Relaxed point defects in CoAs3 (Im-3)

Each is one defect in a periodic cell, named by the atoms that it adds and removes. Nearby atoms may have rearranged, and its site needn't be the most stable one. Unless it was free, the lattice is the bulk crystal's, which may come from another functional.

One Co vacancy (As48Co15), relaxed in r2SCAN:
63
Lattice="8.2001 8.2001 0 0 -8.2001 8.2001 8.2001 0 -8.2001" pbc="T T T"
As 12.284 2.839 -6.936
As 12.305 5.321 -6.911
Co 14.35 6.15 -6.15
As 8.195 -1.221 -5.389
As 8.216 1.261 -5.364
As 9.464 4.083 -5.362
As 15.103 4.097 -5.336
As 11.038 1.264 -4.117
As 13.521 1.289 -4.095
As 11.064 6.903 -4.103
As 13.534 6.902 -4.102
As 9.489 4.105 -2.879
As 15.102 4.099 -2.866
As 8.202 -1.238 -2.8
As 8.194 1.234 -2.791
Co 10.25 -2.05 -2.05
Co 6.15 2.05 -2.05
Co 10.245 2.052 -2.055
Co 14.35 2.05 -2.05
Co 10.25 6.15 -2.05
Co 6.15 -2.049 -2.05
As 11.012 0.006 -1.253
As 12.298 2.864 -1.297
As 12.298 5.334 -1.298
As 2.811 -0.005 -1.221
As 5.399 0.002 -1.238
As 13.598 0.001 -1.234
As 6.979 -5.389 -0.005
As 9.462 -5.364 0.017
As 6.962 -2.8 0.002
As 9.434 -2.791 -0.006
As 6.947 2.812 0.006
As 9.434 2.806 0.006
As 6.966 5.398 0.002
As 9.436 5.398 0.003
As 5.409 -0.006 1.234
As 11.006 0.006 1.234
As 13.597 0.003 1.236
As 4.095 -5.334 1.294
As 4.094 -2.847 1.289
As 2.836 0.017 1.262
Co 6.155 -6.145 2.048
Co 10.252 -2.055 2.045
Co 6.15 -2.05 2.05
Co 2.048 -2.045 2.055
Co 6.145 2.045 2.052
Co 10.25 2.05 2.05
As 8.206 -1.253 2.811
As 8.205 1.234 2.806
As 1.294 -4.106 2.866
As 6.891 -4.094 2.866
As 2.866 -6.906 4.094
As 5.353 -6.912 4.094
As 2.866 -1.309 4.106
As 5.338 -1.3 4.098
As 6.901 -4.102 5.338
As 1.289 -4.106 5.353
As 8.202 -1.234 5.398
As 8.203 1.236 5.397
Co 6.15 -2.051 6.15
Co 2.055 -6.152 6.155
As 4.106 -5.334 6.891
As 4.098 -2.862 6.9

One interstitial H atom (As48Co16H, charge -1), loosely relaxed in r2SCAN:
65
Lattice="-8.2001 -8.2001 0 -8.2001 0 -8.2001 0 -8.2001 -8.2001" pbc="T T T"
As -12.301 -13.557 -15.087
As -12.275 -11.076 -15.103
Co -14.361 -14.363 -14.343
Co -10.263 -10.214 -14.318
As -9.511 -12.303 -13.581
As -8.213 -6.967 -13.59
As -15.111 -12.316 -13.523
As -8.202 -9.441 -13.538
As -13.552 -15.117 -12.296
As -11.083 -15.109 -12.296
As -13.538 -9.515 -12.289
As -11.072 -9.5 -12.273
As -15.114 -12.313 -11.051
As -9.513 -12.307 -11.086
As -8.202 -9.451 -10.966
As -8.219 -6.974 -10.989
Co -14.346 -10.268 -10.254
Co -10.269 -6.19 -10.255
Co -10.269 -14.351 -10.24
Co -10.253 -10.264 -10.236
Co -6.148 -10.27 -10.233
Co -6.168 -6.16 -10.243
As -12.322 -13.541 -9.486
As -12.301 -11.067 -9.494
As -13.613 -8.219 -9.424
As -11.008 -8.213 -9.425
As -5.428 -8.211 -9.424
As -2.86 -8.176 -9.442
As -9.447 -13.611 -8.183
As -6.97 -13.619 -8.182
As -9.438 -11.023 -8.2
As -6.962 -11.031 -8.2
As -9.471 -5.394 -8.182
As -7.049 -5.447 -8.184
As -6.922 -2.853 -8.201
As -9.237 -2.135 -8.2
H -8.537 -0.72 -8.192
As -13.612 -8.22 -6.957
As -11.01 -8.213 -6.96
As -5.43 -8.208 -6.957
As -2.863 -8.181 -6.942
As -4.122 -5.345 -6.889
As -4.102 -2.873 -6.893
Co -6.149 -10.269 -6.15
Co -10.254 -10.266 -6.148
Co -10.266 -6.188 -6.128
Co -6.169 -6.157 -6.14
Co -2.068 -6.155 -6.142
Co -6.146 -2.068 -6.128
As -8.203 -9.449 -5.413
As -8.219 -6.97 -5.399
As -6.918 -4.113 -5.332
As -1.311 -4.107 -5.295
As -5.353 -6.916 -4.102
As -2.885 -6.91 -4.104
As -5.339 -1.315 -4.076
As -2.872 -1.302 -4.095
As -6.912 -4.115 -2.861
As -8.198 -9.451 -2.842
As -8.213 -6.976 -2.794
As -1.309 -4.105 -2.803
Co -2.058 -2.015 -2.068
Co -6.16 -6.163 -2.039
As -4.101 -5.352 -1.286
As -4.073 -2.873 -1.287

One interstitial H atom (As96Co32H, charge +1), loosely relaxed in r2SCAN:
129
Lattice="8.2001 8.2001 -8.2001 8.2001 8.2001 8.2001 8.2001 -8.2001 -8.2001" pbc="T T T"
H 15.276 1.136 -15.262
Co 18.453 2.055 -14.343
As 16.455 1.234 -13.509
As 13.533 -1.316 -12.295
As 13.548 1.274 -12.302
As 15.099 4.096 -11.069
As 17.7 4.1 -11.058
As 16.4 1.235 -10.932
Co 10.25 -2.047 -10.251
Co 14.35 2.049 -10.252
Co 10.254 2.051 -10.254
Co 10.248 -6.146 -10.248
As 12.3 -2.86 -9.496
As 12.299 2.861 -9.5
As 12.298 5.342 -9.5
As 20.497 5.339 -9.496
As 11.001 0.002 -9.439
As 13.594 -0.003 -9.436
As 9.443 -5.387 -8.2
As 9.445 -2.787 -8.199
As 9.438 2.805 -8.203
As 15.16 2.803 -8.199
As 17.635 2.804 -8.194
As 9.435 5.403 -8.197
As 15.16 5.401 -8.201
As 17.632 5.396 -8.2
As 11.002 0.002 -6.962
As 13.6 0.001 -6.96
As 21.71 8.145 -6.968
As 11.003 8.202 -6.961
As 13.598 8.201 -6.963
As 19.138 8.199 -6.969
As 12.304 -2.857 -6.898
As 12.299 2.861 -6.901
As 12.298 5.343 -6.901
As 20.49 5.331 -6.897
Co 6.199 -6.199 -6.199
Co 6.152 -2.052 -6.15
Co 10.249 2.051 -6.152
Co 14.347 6.153 -6.151
Co 10.254 -2.047 -6.149
Co 6.149 2.05 -6.149
Co 14.35 2.051 -6.15
Co 18.441 6.15 -6.149
Co 22.543 6.148 -6.144
Co 10.248 6.153 -6.146
As 8.204 -1.238 -5.396
As 8.199 1.242 -5.399
As 16.399 1.239 -5.397
As 8.2 6.953 -5.39
As 16.393 6.961 -5.399
As 16.399 9.445 -5.396
As 6.93 -4.102 -5.35
As 9.518 -4.093 -5.335
As 6.899 4.098 -5.337
As 9.497 4.101 -5.339
As 15.098 4.102 -5.345
As 17.695 4.099 -5.337
As 5.334 -1.299 -4.1
As 11.065 -1.296 -4.101
As 13.536 -1.299 -4.101
As 5.335 1.299 -4.097
As 11.062 1.301 -4.102
As 13.535 1.301 -4.101
As 11.066 6.903 -4.099
As 13.536 6.907 -4.103
As 19.26 6.9 -4.101
As 11.075 9.501 -4.088
As 13.543 9.503 -4.096
As 19.27 9.502 -4.104
As 6.898 4.097 -2.86
As 9.495 4.101 -2.863
As 15.099 4.11 -2.872
As 17.696 4.103 -2.862
As 15.103 12.303 -2.86
As 17.701 12.302 -2.861
As 8.198 -1.24 -2.802
As 8.198 1.242 -2.8
As 16.399 1.243 -2.801
As 8.2 6.952 -2.788
As 16.401 6.965 -2.804
As 16.402 9.446 -2.797
Co 6.149 -2.053 -2.054
Co 10.247 -2.051 -2.051
Co 10.247 2.052 -2.054
Co 14.345 2.057 -2.052
Co 14.349 6.16 -2.051
Co 2.048 -2.048 -2.048
Co 14.346 -2.048 -2.048
Co 6.149 2.048 -2.049
Co 6.149 6.147 -2.047
Co 10.251 6.15 -2.048
Co 10.251 10.252 -2.04
Co 14.351 10.254 -2.047
As 4.1 2.859 -1.299
As 12.294 2.863 -1.32
As 12.3 5.345 -1.3
As 12.302 11.059 -1.296
As 2.798 0.002 -1.237
As 5.396 -0.001 -1.24
As 10.988 0.002 -1.247
As 13.588 0.001 -1.243
As 11.005 8.2 -1.234
As 13.597 8.208 -1.236
As 15.17 2.889 -0.057
As 6.963 2.8 0
As 9.434 2.806 -0.005
As 6.964 5.398 0.003
As 9.437 5.399 0.003
As 15.171 5.465 0.001
As 15.166 11.003 0.001
As 15.163 13.599 0.003
As 11 8.198 1.242
As 13.597 8.201 1.242
As 12.304 2.849 1.271
As 4.103 2.861 1.301
As 12.305 5.335 1.302
As 12.299 11.053 1.303
Co 10.253 2.049 2.048
Co 6.151 2.051 2.052
Co 10.254 6.146 2.05
Co 6.153 6.151 2.051
Co 10.249 10.25 2.053
As 8.202 6.957 2.802
As 6.903 4.102 2.863
As 9.5 4.101 2.864
As 11.063 6.9 4.101
As 11.062 9.497 4.104
As 8.198 6.961 5.401

One interstitial Mg atom (As96Co32Mg, charge +2), relaxed in r2SCAN:
129
Lattice="8.2001 8.2001 -8.2001 8.2001 8.2001 8.2001 8.2001 -8.2001 -8.2001" pbc="T T T"
As 16.4 1.241 -13.597
As 13.534 -1.299 -12.303
As 13.534 1.299 -12.3
As 15.101 4.099 -11.065
As 17.7 4.099 -11.065
As 16.401 1.243 -11.007
Co 14.353 2.047 -10.252
Co 10.24 -2.037 -10.24
Co 10.242 2.041 -10.239
As 12.302 -2.856 -9.498
As 12.303 2.858 -9.498
As 12.303 5.339 -9.501
As 20.498 5.339 -9.501
As 11.047 0.003 -9.447
As 13.647 0 -9.441
As 9.438 -5.454 -8.201
As 9.447 -2.85 -8.202
Mg 8.237 -0.102 -8.187
As 9.441 2.833 -8.198
As 15.163 2.801 -8.2
As 17.637 2.801 -8.2
As 9.438 5.439 -8.199
As 15.162 5.391 -8.201
As 17.639 5.391 -8.201
As 11.047 0.001 -6.953
As 13.647 0 -6.959
As 11.009 8.198 -6.961
As 13.599 8.2 -6.961
As 19.202 8.199 -6.962
As 21.792 8.199 -6.961
As 12.303 -2.857 -6.902
As 12.302 2.856 -6.901
As 12.302 5.337 -6.9
As 20.498 5.338 -6.901
Co 10.239 -2.04 -6.164
Co 6.157 2.04 -6.154
Co 10.242 2.038 -6.156
Co 14.353 6.147 -6.153
Co 18.448 6.147 -6.153
Co 10.254 6.151 -6.153
Co 22.547 6.151 -6.153
Co 14.353 2.047 -6.147
As 8.2 -1.25 -5.356
As 8.199 1.248 -5.359
As 16.401 1.241 -5.391
As 8.2 6.956 -5.401
As 16.401 6.958 -5.448
As 16.401 9.442 -5.44
As 6.903 -4.102 -5.34
As 9.498 -4.102 -5.34
As 6.903 4.102 -5.34
As 9.498 4.101 -5.34
As 15.101 4.098 -5.335
As 17.7 4.098 -5.335
As 5.339 -1.298 -4.102
As 11.061 -1.298 -4.102
As 13.533 -1.3 -4.1
As 5.338 1.296 -4.094
As 11.062 1.296 -4.095
As 13.534 1.298 -4.097
As 11.067 6.901 -4.102
As 13.539 6.905 -4.104
As 19.261 6.904 -4.104
As 11.067 9.499 -4.1
As 13.539 9.499 -4.098
As 19.262 9.498 -4.099
As 6.901 4.102 -2.865
As 9.5 4.102 -2.865
As 15.103 4.098 -2.86
As 17.697 4.099 -2.859
As 15.102 12.302 -2.86
As 17.698 12.302 -2.859
As 8.2 -1.24 -2.753
As 8.2 1.245 -2.755
As 16.4 1.242 -2.801
As 8.201 6.958 -2.809
As 16.4 6.954 -2.846
As 16.399 9.45 -2.835
Co 6.153 6.153 -2.053
Co 10.248 6.154 -2.053
Co 10.248 10.248 -2.052
Co 6.153 -2.051 -2.05
Co 10.248 -2.05 -2.05
Co 2.053 -2.047 -2.047
Co 14.348 -2.048 -2.047
Co 2.054 2.047 -2.047
Co 14.347 2.047 -2.047
Co 6.153 2.054 -2.046
Co 10.248 2.054 -2.046
Co 14.361 6.162 -2.042
Co 14.358 10.243 -2.039
As 4.102 2.863 -1.299
As 12.299 2.863 -1.299
As 12.299 5.345 -1.298
As 12.298 11.058 -1.298
As 2.809 0 -1.239
As 5.399 0.001 -1.238
As 11.002 0.001 -1.238
As 13.592 -0.001 -1.239
As 10.96 8.201 -1.241
As 13.561 8.203 -1.245
As 15.162 2.749 0
As 6.962 2.809 0.002
As 9.439 2.809 0.001
As 6.964 5.398 0.001
As 9.438 5.399 0.001
As 15.154 5.353 -0.002
As 15.158 11.031 0.002
As 15.162 13.637 0.001
As 10.959 8.2 1.241
As 13.559 8.201 1.245
As 4.103 2.862 1.301
As 12.298 2.862 1.301
As 12.299 5.343 1.298
As 12.299 11.057 1.298
Co 2.053 2.046 2.047
Co 14.348 2.047 2.047
Co 10.248 2.051 2.05
Co 14.361 6.16 2.037
Co 6.152 2.051 2.05
Co 6.153 6.153 2.053
Co 10.249 6.153 2.053
Co 10.248 10.247 2.053
As 8.201 6.957 2.808
As 6.902 4.102 2.865
As 9.5 4.102 2.865
As 11.067 6.9 4.101
As 11.066 9.498 4.102
As 8.2 6.958 5.399

One interstitial Mg atom (As96Co32Mg, charge +1, atomic moments summing to 0.7 μB), relaxed in r2SCAN:
129
Lattice="8.2001 8.2001 -8.2001 8.2001 8.2001 8.2001 8.2001 -8.2001 -8.2001" pbc="T T T"
Co 14.35 2.045 -14.349
As 16.4 1.238 -13.595
As 13.536 -1.301 -12.3
As 13.536 1.298 -12.298
As 15.1 4.101 -11.063
As 17.7 4.101 -11.063
As 16.401 1.242 -11.004
Co 10.247 -2.046 -10.248
Co 10.25 2.048 -10.249
Co 14.354 2.05 -10.25
Co 18.447 2.05 -10.25
Co 14.35 6.149 -10.247
Co 18.45 6.149 -10.247
As 12.302 -2.858 -9.5
As 12.303 2.858 -9.499
As 12.3 5.339 -9.501
As 20.501 5.339 -9.5
As 11.031 0.002 -9.446
As 13.64 0 -9.436
As 9.434 -5.445 -8.2
As 9.445 -2.835 -8.2
Mg 8.225 -0.074 -8.192
As 9.441 2.82 -8.2
As 15.165 2.804 -8.2
As 17.637 2.803 -8.2
As 9.434 5.432 -8.2
As 15.163 5.394 -8.2
As 17.638 5.394 -8.2
As 11.031 0 -6.953
As 13.64 -0.001 -6.965
As 11.004 8.198 -6.96
As 13.596 8.199 -6.963
As 19.205 8.199 -6.963
As 21.796 8.198 -6.96
As 12.303 -2.859 -6.9
As 12.302 2.857 -6.9
As 12.299 5.338 -6.9
As 20.502 5.339 -6.9
Co 6.153 -2.048 -6.152
Co 10.248 -2.048 -6.153
Co 14.35 6.148 -6.155
Co 18.451 6.148 -6.155
Co 6.152 2.046 -6.149
Co 10.249 2.045 -6.15
Co 14.354 2.049 -6.15
Co 18.447 2.049 -6.15
Co 6.15 6.152 -6.149
Co 10.25 6.152 -6.149
Co 10.251 10.245 -6.148
As 8.2 -1.251 -5.366
As 8.2 1.248 -5.369
As 16.401 1.241 -5.396
As 8.2 6.958 -5.397
As 16.4 6.961 -5.441
As 16.4 9.437 -5.434
As 6.902 -4.103 -5.339
As 9.499 -4.103 -5.339
As 6.902 4.101 -5.339
As 9.5 4.101 -5.339
As 15.101 4.1 -5.337
As 17.701 4.1 -5.337
As 5.337 -1.298 -4.098
As 11.063 -1.298 -4.098
As 13.536 -1.3 -4.102
As 5.337 1.298 -4.095
As 11.064 1.298 -4.094
As 13.536 1.299 -4.1
As 11.065 6.899 -4.1
As 13.537 6.901 -4.105
As 19.263 6.902 -4.105
As 11.064 9.498 -4.098
As 13.537 9.497 -4.103
As 19.264 9.497 -4.102
As 6.9 4.099 -2.863
As 9.5 4.099 -2.863
As 15.101 4.097 -2.861
As 17.699 4.097 -2.861
As 15.101 12.302 -2.862
As 17.699 12.302 -2.861
As 8.2 -1.236 -2.76
As 8.2 1.239 -2.762
As 16.4 1.24 -2.804
As 8.201 6.957 -2.805
As 16.4 6.952 -2.835
As 16.4 9.45 -2.827
Co 2.05 -2.048 -2.051
Co 14.35 -2.047 -2.051
Co 2.05 2.046 -2.051
Co 14.35 2.046 -2.051
Co 6.154 6.15 -2.05
Co 14.35 10.249 -2.05
Co 6.15 2.051 -2.045
Co 10.251 2.051 -2.045
Co 10.248 6.15 -2.05
Co 14.354 6.154 -2.049
As 4.099 2.861 -1.299
As 12.302 2.861 -1.299
As 12.299 5.342 -1.301
As 12.298 11.058 -1.3
As 2.805 -0.001 -1.24
As 5.396 0 -1.237
As 11.005 0 -1.237
As 13.596 -0.001 -1.24
As 10.965 8.2 -1.235
As 13.575 8.202 -1.245
As 6.963 2.804 0
As 9.438 2.804 0.001
As 15.166 2.757 0
As 6.964 5.395 0
As 9.437 5.395 0
As 15.155 5.368 0
As 15.159 11.018 0
As 15.166 13.631 0
As 10.965 8.199 1.236
As 13.574 8.2 1.245
As 4.1 2.86 1.301
As 12.301 2.86 1.301
As 12.298 5.341 1.299
As 12.299 11.057 1.3
Co 6.15 2.05 2.047
Co 10.25 2.05 2.047
Co 6.154 6.149 2.05
Co 10.247 6.149 2.05
As 8.201 6.956 2.804
As 6.901 4.098 2.863
As 9.501 4.099 2.863
As 11.064 6.9 4.098
As 11.065 9.499 4.1
As 8.2 6.959 5.397

One interstitial Cu atom (As48Co16Cu, charge +3), relaxed in r2SCAN:
65
Lattice="-8.2001 -8.2001 0 -8.2001 0 -8.2001 0 -8.2001 -8.2001" pbc="T T T"
Cu -8.682 -8.881 -15.836
As -12.301 -13.531 -15.106
As -12.311 -11.052 -15.126
Co -14.357 -14.35 -14.352
Co -10.237 -10.243 -14.364
As -15.118 -12.298 -13.539
As -9.485 -12.312 -13.542
As -8.195 -9.442 -13.469
As -8.199 -6.954 -13.549
As -13.537 -15.1 -12.306
As -11.07 -15.112 -12.31
As -13.537 -9.481 -12.301
As -11.065 -9.476 -12.29
As -15.118 -12.296 -11.073
As -9.485 -12.29 -11.071
As -8.201 -6.946 -10.981
As -8.206 -9.426 -10.906
Co -10.251 -14.348 -10.25
Co -14.358 -10.246 -10.254
Co -6.154 -6.151 -10.25
Co -10.255 -10.249 -10.247
Co -6.156 -10.243 -10.248
Co -10.252 -6.16 -10.245
As -12.309 -13.537 -9.478
As -12.303 -11.062 -9.496
As -13.569 -8.198 -9.438
As -11.016 -8.206 -9.438
As -5.415 -8.198 -9.443
As -2.849 -8.194 -9.44
As -9.436 -13.57 -8.201
As -6.968 -13.572 -8.2
As -9.443 -11.003 -8.203
As -6.967 -11.006 -8.204
As -9.436 -5.498 -8.191
As -6.96 -5.446 -8.194
As -9.459 -2.935 -8.233
As -6.97 -2.866 -8.224
As -13.566 -8.183 -6.975
As -11.005 -8.204 -6.965
As -5.455 -8.199 -6.97
As -2.87 -8.176 -6.97
As -4.109 -5.329 -6.905
As -4.104 -2.851 -6.927
Co -10.258 -10.247 -6.151
Co -6.157 -10.245 -6.153
Co -10.259 -6.159 -6.152
Co -6.155 -6.155 -6.152
Co -2.047 -6.152 -6.153
Co -6.179 -2.034 -6.167
As -8.206 -9.443 -5.408
As -8.207 -6.964 -5.405
As -6.931 -4.11 -5.344
As -1.29 -4.099 -5.339
As -5.336 -6.91 -4.11
As -2.867 -6.906 -4.104
As -5.34 -1.27 -4.09
As -2.869 -1.282 -4.099
As -6.927 -4.089 -2.873
As -1.283 -4.104 -2.873
As -8.2 -9.431 -2.844
As -8.203 -6.955 -2.845
Co -6.154 -6.144 -2.053
Co -2.046 -2.045 -2.047
As -4.097 -5.338 -1.277
As -4.11 -2.86 -1.291

One interstitial Cu atom (As48Co16Cu, charge +2, atomic moments summing to 0.8 μB), loosely relaxed in r2SCAN:
65
Lattice="-8.2001 -8.2001 0 -8.2001 0 -8.2001 0 -8.2001 -8.2001" pbc="T T T"
As -12.315 -13.516 -15.099
As -12.32 -11.044 -15.113
Co -14.367 -14.331 -14.353
Co -10.263 -10.237 -14.358
As -8.225 -9.419 -13.578
As -8.219 -6.942 -13.591
As -15.126 -12.283 -13.534
As -9.512 -12.292 -13.535
As -13.553 -15.086 -12.31
As -11.085 -15.094 -12.306
As -13.557 -9.474 -12.288
As -11.082 -9.477 -12.293
As -15.133 -12.289 -11.063
As -9.505 -12.286 -11.068
As -8.211 -9.426 -10.996
As -8.214 -6.949 -11.019
Co -10.257 -10.236 -10.256
Co -6.163 -10.238 -10.262
Co -10.26 -6.146 -10.253
Co -6.169 -6.15 -10.251
Co -10.266 -14.338 -10.248
Co -14.375 -10.228 -10.232
As -12.32 -13.525 -9.491
As -12.31 -11.047 -9.498
As -13.505 -8.152 -9.466
As -10.935 -8.192 -9.436
As -5.409 -8.196 -9.441
As -2.836 -8.189 -9.433
Cu -15.609 -8.859 -8.421
As -9.454 -13.571 -8.193
As -6.98 -13.56 -8.195
As -9.451 -10.995 -8.21
As -6.978 -10.978 -8.213
As -6.994 -5.523 -8.194
As -9.467 -5.43 -8.191
As -6.968 -2.97 -8.206
As -9.46 -2.846 -8.206
As -13.557 -8.154 -6.964
As -10.966 -8.189 -6.958
As -5.407 -8.195 -6.965
As -2.832 -8.182 -6.967
As -4.119 -5.319 -6.907
As -4.11 -2.841 -6.926
Co -10.259 -10.233 -6.15
Co -6.165 -6.148 -6.153
Co -2.069 -6.134 -6.153
Co -6.187 -2.024 -6.185
Co -6.168 -10.235 -6.148
Co -10.269 -6.142 -6.145
As -8.212 -9.424 -5.423
As -8.217 -6.948 -5.404
As -6.938 -4.093 -5.343
As -1.31 -4.088 -5.334
As -5.35 -6.891 -4.115
As -2.881 -6.893 -4.111
As -5.359 -1.267 -4.104
As -2.884 -1.278 -4.095
As -6.929 -4.079 -2.874
As -1.309 -4.088 -2.867
As -8.228 -9.412 -2.808
As -8.22 -6.937 -2.831
Co -6.163 -6.131 -2.055
Co -2.068 -2.041 -2.046
As -4.107 -5.319 -1.284
As -4.121 -2.848 -1.293

One interstitial Cu atom (As96Co32Cu, charge +1), loosely relaxed in r2SCAN:
129
Lattice="8.2001 8.2001 -8.2001 8.2001 8.2001 8.2001 8.2001 -8.2001 -8.2001" pbc="T T T"
As 16.397 1.236 -13.593
As 13.533 -1.3 -12.301
As 13.538 1.297 -12.299
As 15.105 4.102 -11.063
As 17.703 4.099 -11.065
As 16.41 1.241 -11.005
Co 10.259 2.058 -10.257
Co 14.364 2.05 -10.251
Co 10.245 -2.045 -10.238
As 12.306 -2.856 -9.497
As 11.097 0.037 -9.472
As 12.311 2.867 -9.501
As 12.305 5.344 -9.501
As 20.498 5.341 -9.503
As 13.69 0.001 -9.437
Cu 8.979 -0.654 -8.464
As 9.424 -5.533 -8.202
As 9.45 -2.955 -8.189
As 9.439 2.809 -8.201
As 15.169 2.809 -8.201
As 17.64 2.801 -8.201
As 9.436 5.407 -8.201
As 15.166 5.4 -8.201
As 17.64 5.397 -8.205
As 11.037 0.026 -6.957
As 13.653 0.001 -6.956
As 11.013 8.19 -6.962
As 13.603 8.202 -6.962
As 19.2 8.2 -6.964
As 21.793 8.196 -6.962
As 12.302 -2.855 -6.903
As 12.308 2.865 -6.903
As 12.304 5.343 -6.9
As 20.497 5.34 -6.901
Co 10.234 -2.042 -6.176
Co 10.253 6.15 -6.152
Co 22.546 6.15 -6.151
Co 14.355 6.152 -6.153
Co 18.444 6.15 -6.153
Co 10.252 10.234 -6.151
Co 6.15 2.051 -6.15
Co 10.256 2.057 -6.148
Co 14.358 2.051 -6.149
Co 22.546 10.243 -6.15
As 8.187 -1.235 -5.402
As 8.2 1.246 -5.397
As 16.406 1.24 -5.397
As 8.2 6.955 -5.406
As 16.402 6.964 -5.435
As 16.4 9.445 -5.414
As 6.899 -4.105 -5.338
As 9.494 -4.105 -5.341
As 6.902 4.102 -5.34
As 9.499 4.104 -5.339
As 15.104 4.102 -5.336
As 17.703 4.1 -5.335
As 5.336 -1.301 -4.101
As 11.057 -1.295 -4.111
As 13.531 -1.3 -4.102
As 5.338 1.297 -4.1
As 11.064 1.302 -4.096
As 13.536 1.298 -4.101
As 11.067 6.898 -4.102
As 13.539 6.902 -4.101
As 19.257 6.905 -4.102
As 11.067 9.495 -4.097
As 13.538 9.499 -4.1
As 19.265 9.505 -4.108
As 6.903 4.1 -2.864
As 9.5 4.101 -2.864
As 15.099 4.095 -2.86
As 17.694 4.095 -2.858
As 15.101 12.303 -2.863
As 17.7 12.305 -2.865
As 8.2 -1.238 -2.794
As 8.2 1.244 -2.798
As 16.396 1.238 -2.808
As 8.207 6.956 -2.811
As 16.387 6.973 -2.801
As 16.398 9.454 -2.812
Co 2.053 -2.051 -2.05
Co 14.347 -2.05 -2.05
Co 10.248 -2.049 -2.058
Co 2.052 2.035 -2.051
Co 14.344 2.043 -2.052
Co 6.151 2.052 -2.05
Co 10.248 2.052 -2.051
Co 6.16 6.153 -2.052
Co 10.251 6.151 -2.052
Co 14.35 10.253 -2.052
Co 6.154 -2.048 -2.05
Co 14.35 6.147 -2.044
Co 10.252 10.249 -2.05
As 4.101 2.86 -1.302
As 12.296 2.859 -1.301
As 12.297 5.339 -1.298
As 12.3 11.06 -1.3
As 2.814 -0.01 -1.241
As 5.406 0.002 -1.239
As 10.998 0 -1.242
As 13.593 -0.004 -1.24
As 11 8.2 -1.24
As 13.595 8.203 -1.237
As 6.962 2.802 -0.003
As 9.437 2.804 -0.003
As 15.148 2.753 -0.002
As 6.965 5.392 0.001
As 9.437 5.4 -0.001
As 15.156 5.36 0.007
As 15.165 11.001 -0.002
As 15.161 13.6 0
As 11 8.199 1.239
As 13.597 8.2 1.238
As 4.1 2.861 1.3
As 12.296 2.858 1.299
As 12.295 5.339 1.3
As 12.3 11.059 1.298
Co 6.151 2.052 2.048
Co 10.248 2.051 2.046
Co 14.345 6.143 2.049
Co 10.248 6.151 2.049
Co 10.251 10.249 2.05
Co 6.153 6.154 2.051
As 8.203 6.956 2.805
As 6.901 4.102 2.862
As 9.498 4.102 2.859
As 11.065 6.898 4.097
As 11.067 9.494 4.098
As 8.2 6.957 5.401
